Relaxed structures: P63/mmc Hf(0001) on R-3m Th3N4(0001)

13 cells of Hf(0001) on 9 of Th3N4(0001), with [2-750] along [1-210]; the film is strained by +1.2% and +1.2% in the plane and −0.4% along its normal. The learned potential PET-MAD placed the film on the substrate, for up to three pairs of terminations. DFT then relaxed up to 6 Å on each side of the interface, with the rest of the substrate held and the rest of the film rigid, and the same atoms of each slab alone.

The interface (Hf65N72Th54), relaxed in r2SCAN+rVV10:
191
Lattice="11.616 0 0 -5.808 10.0598 0 0 0 43.2" pbc="T T F"
N 1.919 1.102 7.468
N 5.792 1.102 7.468
N 9.664 1.102 7.468
N -0.017 4.456 7.468
N 3.856 4.456 7.468
N 7.728 4.456 7.468
N -1.953 7.809 7.468
N 1.919 7.809 7.468
N 5.791 7.809 7.468
Th -0.017 2.219 8.038
Th 3.855 2.219 8.038
Th 7.727 2.219 8.038
Th -1.953 5.572 8.038
Th 1.919 5.572 8.038
Th 5.791 5.572 8.038
Th -3.889 8.925 8.038
Th -0.017 8.925 8.038
Th 3.855 8.925 8.038
N -1.931 3.352 9.861
N 1.941 3.352 9.861
N 5.813 3.352 9.861
N -3.867 6.705 9.861
N 0.005 6.705 9.861
N 3.877 6.705 9.861
N -5.803 10.058 9.861
N -1.931 10.058 9.861
N 1.941 10.058 9.861
Th 1.921 1.105 11.071
Th 5.794 1.105 11.071
Th 9.666 1.105 11.071
Th -0.014 4.458 11.071
Th 3.857 4.458 11.071
Th 7.73 4.458 11.071
Th -1.951 7.812 11.071
Th 1.921 7.812 11.071
Th 5.794 7.812 11.071
N 0 2.235 12.254
N 3.872 2.235 12.254
N 7.744 2.235 12.254
N -1.936 5.589 12.254
N 1.936 5.589 12.254
N 5.808 5.589 12.254
N -3.872 8.942 12.254
N 0 8.942 12.254
N 3.872 8.942 12.254
Th 0 0 14.098
Th 3.872 0 14.098
Th 7.744 0 14.098
Th -1.936 3.353 14.098
Th 1.936 3.353 14.098
Th 5.808 3.353 14.098
Th -3.872 6.706 14.098
Th 0 6.706 14.098
Th 3.872 6.706 14.098
N 1.936 1.118 14.674
N 5.808 1.118 14.674
N 9.68 1.118 14.674
N 0 4.471 14.674
N 3.872 4.471 14.674
N 7.744 4.471 14.674
N -1.936 7.824 14.674
N 1.936 7.824 14.674
N 5.808 7.824 14.674
N 0 0 16.549
N 3.872 0 16.549
N 7.744 0 16.549
N -1.936 3.353 16.549
N 1.936 3.353 16.549
N 5.808 3.353 16.549
N -3.872 6.706 16.549
N 0 6.706 16.549
N 3.872 6.706 16.549
Th 1.936 1.118 17.125
Th 5.808 1.118 17.125
Th 9.68 1.118 17.125
Th 0 4.471 17.125
Th 3.872 4.471 17.125
Th 7.744 4.471 17.125
Th -1.936 7.824 17.125
Th 1.936 7.824 17.125
Th 5.808 7.824 17.125
N 0 2.235 18.969
N 3.872 2.235 18.969
N 7.744 2.235 18.969
N -1.936 5.589 18.969
N 1.936 5.589 18.969
N 5.808 5.589 18.969
N -3.872 8.942 18.969
N 0 8.942 18.969
N 3.872 8.942 18.969
Th 0 0.001 20.095
Th 3.914 0.065 20.16
Th 1.888 3.332 20.154
Th 5.808 3.353 20.152
Th 9.602 3.358 20.159
Th 3.905 6.636 20.157
Th 0.001 6.706 20.178
Th -3.867 6.759 20.154
Th 1.977 10.026 20.155
N 9.596 1.071 21.435
N 1.939 1.216 21.432
N 5.888 7.772 21.434
N 5.637 1.267 21.553
N 7.701 4.242 21.554
N -0.154 4.391 21.57
N 4.087 4.544 21.551
N 2.092 7.736 21.563
N -1.935 7.992 21.572
Th -0.181 2.149 22.944
Th 4.037 8.826 22.942
Th -3.852 9.141 22.944
Th 3.673 2.488 23.049
Th 1.859 5.49 23.023
Th -1.975 5.699 23.022
Th 0.108 8.925 23.025
Th 7.616 1.929 23.059
Th 6.14 5.63 23.06
N 0.004 6.709 23.565
N 5.812 3.343 24.424
N -5.807 10.059 24.41
N 3.353 0.563 24.518
N 9.452 2.616 24.521
N 1.286 3.118 24.524
N 4.627 6.877 24.516
N -3.752 7.389 24.528
N 2.469 9.606 24.528
Hf 9.839 0.661 25.637
Hf 1.467 1.21 25.638
Hf 6.125 8.187 25.632
Hf 0 6.705 25.721
Hf 4.769 1.819 25.785
Hf 7.66 3.213 25.795
Hf -0.788 3.661 25.815
Hf 5.006 5.022 25.789
Hf 3.035 7.538 25.82
Hf -2.241 8.912 25.823
Hf 2.174 4.34 26.038
Hf -3.125 6.008 26.041
Hf 0.966 9.762 26.041
Hf 8.085 1.111 28.323
Hf -0.375 1.811 28.274
Hf 2.735 2.513 28.32
Hf 6.625 6.449 28.318
Hf 4.438 8.831 28.273
Hf -4.047 9.488 28.267
Hf 4.86 0.237 28.367
Hf 5.814 3.359 28.352
Hf 8.999 4.087 28.368
Hf 0.402 4.921 28.378
Hf 3.595 5.745 28.363
Hf -1.738 7.267 28.381
Hf 1.367 7.942 28.379
Hf 9.834 0.518 30.812
Hf 1.345 1.292 30.812
Hf 4.473 2.065 30.812
Hf 7.6 2.839 30.812
Hf -0.889 3.613 30.812
Hf 2.239 4.387 30.812
Hf 5.366 5.161 30.812
Hf -3.122 5.935 30.812
Hf 0.005 6.708 30.812
Hf 3.132 7.482 30.812
Hf 6.26 8.256 30.812
Hf -2.229 9.03 30.812
Hf 0.899 9.804 30.812
Hf 4.919 0.258 33.366
Hf 8.046 1.032 33.366
Hf -0.442 1.806 33.366
Hf 2.685 2.58 33.366
Hf 5.813 3.354 33.366
Hf 8.94 4.128 33.366
Hf 0.451 4.901 33.366
Hf 3.579 5.675 33.366
Hf 6.706 6.449 33.366
Hf -1.782 7.223 33.366
Hf 1.345 7.997 33.366
Hf 4.472 8.771 33.366
Hf -4.016 9.544 33.366
Hf 9.832 0.516 35.771
Hf 1.343 1.29 35.771
Hf 4.471 2.063 35.771
Hf 7.598 2.837 35.771
Hf -0.89 3.611 35.771
Hf 2.237 4.385 35.771
Hf 5.364 5.159 35.771
Hf -3.124 5.932 35.771
Hf 0.003 6.706 35.771
Hf 3.13 7.48 35.771
Hf 6.258 8.254 35.771
Hf -2.231 9.028 35.771
Hf 0.896 9.802 35.771

The strained slab of P63/mmc Hf(0001) alone (Hf65), relaxed in r2SCAN+rVV10:
65
Lattice="11.616 0 0 -5.808 10.0598 0 0 0 23.04" pbc="T T F"
Hf 9.858 0.51 6.631
Hf 1.369 1.284 6.631
Hf 4.497 2.058 6.631
Hf 7.624 2.832 6.632
Hf -0.865 3.606 6.632
Hf 2.264 4.38 6.631
Hf 5.39 5.154 6.631
Hf -3.098 5.927 6.631
Hf 0.029 6.701 6.631
Hf 3.157 7.475 6.632
Hf 6.284 8.249 6.631
Hf -2.204 9.023 6.632
Hf 0.922 9.797 6.631
Hf 4.941 0.254 8.979
Hf 8.069 1.028 8.978
Hf -0.42 1.802 8.978
Hf 2.707 2.576 8.978
Hf 5.835 3.349 8.978
Hf 8.962 4.123 8.979
Hf 0.474 4.897 8.978
Hf 3.601 5.671 8.979
Hf 6.729 6.445 8.978
Hf -1.76 7.218 8.978
Hf 1.367 7.992 8.978
Hf 4.495 8.766 8.978
Hf -3.994 9.54 8.978
Hf 9.845 0.519 11.52
Hf 1.356 1.293 11.52
Hf 4.484 2.067 11.52
Hf 7.611 2.841 11.52
Hf -0.878 3.615 11.52
Hf 2.25 4.388 11.52
Hf 5.377 5.162 11.52
Hf -3.112 5.936 11.52
Hf 0.016 6.71 11.52
Hf 3.143 7.484 11.52
Hf 6.271 8.258 11.52
Hf -2.218 9.031 11.52
Hf 0.909 9.805 11.52
Hf 4.93 0.26 14.074
Hf 8.057 1.034 14.074
Hf -0.431 1.807 14.074
Hf 2.696 2.581 14.074
Hf 5.823 3.355 14.074
Hf 8.951 4.129 14.074
Hf 0.462 4.903 14.074
Hf 3.589 5.677 14.074
Hf 6.717 6.45 14.074
Hf -1.772 7.224 14.074
Hf 1.356 7.998 14.074
Hf 4.483 8.772 14.074
Hf -4.006 9.546 14.074
Hf 9.843 0.517 16.478
Hf 1.354 1.291 16.478
Hf 4.481 2.065 16.478
Hf 7.609 2.838 16.478
Hf -0.88 3.612 16.478
Hf 2.248 4.386 16.478
Hf 5.375 5.16 16.478
Hf -3.114 5.934 16.478
Hf 0.014 6.708 16.478
Hf 3.141 7.481 16.478
Hf 6.269 8.255 16.478
Hf -2.22 9.029 16.478
Hf 0.907 9.803 16.478
